Relaxed point defects in Ba4Ta2O9 (P63/m)

Each is one defect in a periodic cell, named by the atoms that it adds and removes. Nearby atoms may have rearranged, and its site needn't be the most stable one. Unless it was free, the lattice is the bulk crystal's, which may come from another functional.

One interstitial Li atom (Ba24LiO54Ta12, net moment 1 μB), relaxed in r2SCAN with the lattice free:
91
Lattice="-9.1374 -5.3084 -0.0129 9.1188 -5.2764 -0.049 -0.0329 0.0979 16.4057" pbc="T T T"
O 1.534 -9.41 1.715
O 3.585 -7.301 1.741
O -2.475 -7.243 1.713
O 1.286 -4.76 1.712
O 7.361 -4.75 1.728
O -1.564 -4.099 1.73
O 4.531 -3.964 1.675
O 0.41 -1.942 1.765
Ba 0.114 -7.13 1.879
O -4.762 -4.848 1.966
Ba -2.95 -1.823 2.135
Ba 3.058 -1.815 2.114
Ta 0.056 -3.618 2.579
Ta 6.138 -3.557 2.565
Ta -6.012 -3.618 2.697
O 1.848 -7.752 3.932
O -4.11 -7.796 4.002
Ba -2.861 -5.394 3.989
O 5.869 -5.061 4.035
Ba -0.042 -0.152 4.013
O -1.493 -8.361 4.088
Ba 3.026 -5.335 4.112
O -0.202 -5.078 4.076
O 1.485 -3.055 4.068
O -1.201 -2.616 4.058
O -6.515 -5.034 4.266
O -4.694 -3.159 4.293
Li 0.184 -7.791 4.787
Ta -2.96 -8.799 5.556
Ta 2.803 -8.735 5.637
Ta -0.014 -3.599 5.568
Ba 3.028 -1.818 5.943
Ba -3.034 -1.762 5.993
O 0.984 -8.717 6.248
O 4.479 -3.981 6.263
O 0.352 -1.888 6.326
O 3.451 -7.14 6.421
O -1.62 -4.091 6.448
O -2.668 -7.176 6.487
O 1.218 -4.66 6.52
O 7.23 -4.74 6.488
O -5.628 -4.719 6.911
Ba -0.173 -6.705 7.55
Ba -9.011 -5.273 8.127
Ba 3.204 -5.163 8.184
Ba -3.355 -5.145 8.177
O -0.413 -8.533 9.728
O 1.541 -6.455 9.761
O -1.268 -5.792 9.825
O -3.471 -3.286 9.925
O 2.618 -3.285 9.924
O -1.408 -1.192 9.931
O -4.454 -6.53 9.999
O -7.308 -5.777 10.03
O 4.867 -5.75 10.011
Ba -3 -8.74 10.304
Ba 2.997 -8.688 10.272
Ba -0.006 -3.467 10.32
Ta -6.096 -6.992 10.827
Ta -0.026 -6.957 10.83
Ta -3.007 -1.678 10.82
O 1.253 -8.036 12.145
O -1.552 -7.547 12.184
O 0.288 -5.357 12.199
O 4.637 -7.471 12.263
O -5.766 -5.493 12.328
O 6.432 -5.47 12.274
Ba -9.097 -5.27 12.275
Ba -3.061 -5.224 12.257
Ba 3.071 -5.2 12.262
O -1.871 -2.727 12.27
O 4.197 -2.732 12.305
O 1.595 -2.194 12.318
Ta 0.008 -6.994 13.613
Ta -3.02 -1.718 13.793
Ta 3.067 -1.718 13.814
Ba -2.984 -8.755 14.164
Ba -6.11 -3.474 14.17
Ba 0.017 -3.534 14.201
O -0.324 -8.668 14.488
O 1.625 -6.489 14.515
O -1.244 -5.881 14.541
O -4.436 -6.61 14.648
O 4.937 -5.78 14.605
O -3.473 -3.351 14.639
O -1.373 -1.317 14.639
O -7.243 -5.826 14.668
O 2.62 -3.351 14.659
Ba 3.099 -5.277 16.336
Ba -3.06 -5.258 16.356
Ba 0.018 0.047 16.357
